Relaxed structures: Fm-3m Ag(111) on R-3m B(10-11)

3 cells of Ag(111) on 1 of B(10-11), with [11-2] along [1-210]; the film is strained by +1.7% and −2.1% in the plane and +0.3% along its normal. The learned potential PET-MAD placed the film on the substrate, for up to three pairs of terminations. DFT then relaxed up to 6 Å on each side of the interface, with the rest of the substrate held and the rest of the film rigid, and the same atoms of each slab alone.

The interface (Ag15B48), relaxed in r2SCAN+rVV10:
63
Lattice="4.896 0 0 -2.448 4.4025 0 0 0 40.32" pbc="T T F"
B 2.449 1.077 7.176
B 2.45 2.673 7.225
B -0.899 1.881 7.614
B 0.896 1.88 7.612
B 1.558 0.407 8.472
B 3.336 0.406 8.473
B -1.572 3.313 8.539
B 1.574 3.313 8.538
B -1.005 1.838 9.404
B 1.007 1.838 9.404
B 2.448 0.91 9.888
B 2.448 2.693 9.975
B 0.001 2.365 11.011
B 0 4.169 11.104
B -1.443 3.222 11.587
B 1.443 3.222 11.587
B -0.871 1.752 12.434
B 0.871 1.752 12.434
B 1.577 0.247 12.514
B 3.319 0.247 12.514
B -1.443 3.18 13.361
B 1.443 3.18 13.361
B 0 2.237 13.863
B 0 4.024 13.954
B 2.448 3.739 15.009
B 0 1.123 15.101
B 1.443 0.18 15.603
B 3.453 0.18 15.603
B -1.577 3.114 16.45
B 1.577 3.114 16.45
B -0.871 1.608 16.53
B 0.871 1.608 16.53
B 1.443 0.139 17.376
B 3.453 0.139 17.376
B 2.446 3.601 17.871
B 0 0.984 17.971
B 2.449 0.692 19.024
B 2.446 2.48 19.105
B 1.012 1.533 19.594
B 3.88 1.54 19.593
B 1.582 0.073 20.471
B 3.316 0.08 20.481
B -1.571 2.974 20.521
B 1.567 2.977 20.526
B 0.92 1.503 21.367
B 3.976 1.519 21.366
B 2.453 0.666 21.881
B 2.437 2.374 21.918
Ag 1.115 3.526 23.611
Ag 1.113 0.484 23.797
Ag 3.562 2.058 23.898
Ag 2.812 0.512 26.142
Ag 0.366 1.998 26.135
Ag 2.785 3.487 26.159
Ag 4.496 0.54 28.5
Ag 2.048 2.008 28.5
Ag -0.4 3.475 28.5
Ag 1.276 0.541 30.847
Ag 3.724 2.008 30.847
Ag 1.276 3.476 30.847
Ag 2.945 0.541 33.216
Ag 0.497 2.008 33.216
Ag 2.945 3.476 33.216

The slab of R-3m B(10-11) alone (B48), relaxed in r2SCAN+rVV10:
48
Lattice="4.896 0 0 -2.448 4.4025 0 0 0 28" pbc="T T F"
B 2.449 1.077 6.694
B 2.45 2.673 6.743
B -0.899 1.881 7.132
B 0.896 1.88 7.13
B 1.558 0.407 7.99
B 3.336 0.406 7.991
B -1.572 3.313 8.057
B 1.574 3.313 8.056
B -1.005 1.838 8.922
B 1.007 1.838 8.922
B 2.448 0.91 9.406
B 2.448 2.693 9.493
B 0.001 2.365 10.529
B 0 4.169 10.622
B -1.443 3.222 11.105
B 1.443 3.222 11.105
B 1.577 0.247 12.032
B 3.319 0.247 12.032
B -0.871 1.752 11.952
B 0.871 1.752 11.952
B -1.443 3.18 12.879
B 1.443 3.18 12.879
B 0 2.237 13.381
B 0 4.024 13.472
B 2.448 3.739 14.527
B 0 1.123 14.619
B 1.443 0.18 15.121
B 3.453 0.18 15.121
B -0.871 1.608 16.048
B 0.871 1.608 16.048
B -1.577 3.114 15.968
B 1.577 3.114 15.968
B 1.443 0.139 16.894
B 3.453 0.139 16.894
B 2.448 3.599 17.389
B 0 0.982 17.486
B 2.447 0.699 18.533
B 2.447 2.472 18.62
B 1.004 1.538 19.107
B 3.888 1.538 19.108
B 1.573 0.077 19.99
B 3.322 0.075 19.985
B -1.565 2.975 20.039
B 1.555 2.978 20.031
B 0.919 1.508 20.907
B 3.972 1.505 20.907
B 2.446 0.724 21.295
B 2.443 2.304 21.332

The strained slab of Fm-3m Ag(111) alone (Ag15), relaxed in r2SCAN+rVV10:
15
Lattice="4.896 0 0 -2.448 4.4025 0 0 0 23.04" pbc="T T F"
Ag 1.082 0.506 6.804
Ag 3.53 1.974 6.805
Ag 1.083 3.441 6.804
Ag 2.761 0.503 9.171
Ag 0.313 1.972 9.17
Ag 2.761 3.439 9.173
Ag 4.45 0.504 11.52
Ag 2.002 1.972 11.52
Ag -0.446 3.439 11.52
Ag 1.231 0.505 13.867
Ag 3.679 1.972 13.867
Ag 1.231 3.44 13.867
Ag 2.899 0.505 16.236
Ag 0.451 1.972 16.236
Ag 2.899 3.44 16.236
